Relaxed crystal structures

CsTlHfF6 (P3m1), relaxed in r2SCAN:
{"group": "P3m1", "cell": {"a": 6.269, "c": 4.878}, "sites": [["Hf", "1a", 0, 0, 0], ["Cs", "1b", "1/3", "2/3", 0.7048], ["Tl", "1c", "2/3", "1/3", 0.3547], ["F", "3d", 0.1536, 0.8464, 0.2253], ["F", "3d", 0.8462, 0.1538, 0.7686]]}

CsLu2F7 (R-3m), relaxed in r2SCAN:
{"group": "R-3m", "cell": {"a": 3.924, "c": 36.288}, "sites": [["Cs", "3b", 0, 0, 0.5], ["Lu", "6c", 0, 0, 0.0589], ["F", "3a", 0, 0, 0], ["F", "6c", 0, 0, 0.117], ["F", "6c", 0, 0, 0.4047], ["F", "6c", 0, 0, 0.2859]]}

CsPbLuF6 (P3m1), relaxed in r2SCAN:
{"group": "P3m1", "cell": {"a": 6.237, "c": 4.654}, "sites": [["Lu", "1a", 0, 0, 0], ["Cs", "1b", "1/3", "2/3", 0.7469], ["Pb", "1c", "2/3", "1/3", 0.4254], ["F", "3d", 0.1593, 0.8407, 0.2511], ["F", "3d", 0.8236, 0.1764, 0.7585]]}

CsTl2LuF6 (R3), relaxed in r2SCAN:
{"group": "R3", "cell": {"a": 6.845, "c": 15.518}, "sites": [["Lu", "3a", 0, 0, 0], ["Tl", "3a", 0, 0, 0.5044], ["Cs", "3a", 0, 0, 0.2524], ["Tl", "3a", 0, 0, 0.7681], ["F", "9b", 0.2279, 0.2836, 0.0747], ["F", "9b", -0.205, -0.2658, -0.0882]]}

CsTlHfF6 (P-3), relaxed in r2SCAN:
{"group": "P-3", "cell": {"a": 6.271, "c": 9.796}, "sites": [["Hf", "1a", 0, 0, 0], ["Hf", "1b", 0, 0, 0.5], ["Cs", "2d", "1/3", "2/3", 0.3451], ["Tl", "2d", "1/3", "2/3", 0.8411], ["F", "6g", 0.1925, 0.8877, 0.1127], ["F", "6g", 0.1583, 0.8507, 0.6135]]}

CsTlHfF6 (P-3m1), relaxed in r2SCAN:
{"group": "P-3m1", "cell": {"a": 6.254, "c": 9.765}, "sites": [["Hf", "1a", 0, 0, 0], ["Hf", "1b", 0, 0, 0.5], ["Cs", "2d", "1/3", "2/3", 0.3472], ["Tl", "2d", "1/3", "2/3", 0.8442], ["F", "6i", 0.1546, 0.8454, 0.1128], ["F", "6i", 0.1541, 0.8459, 0.6142]]}
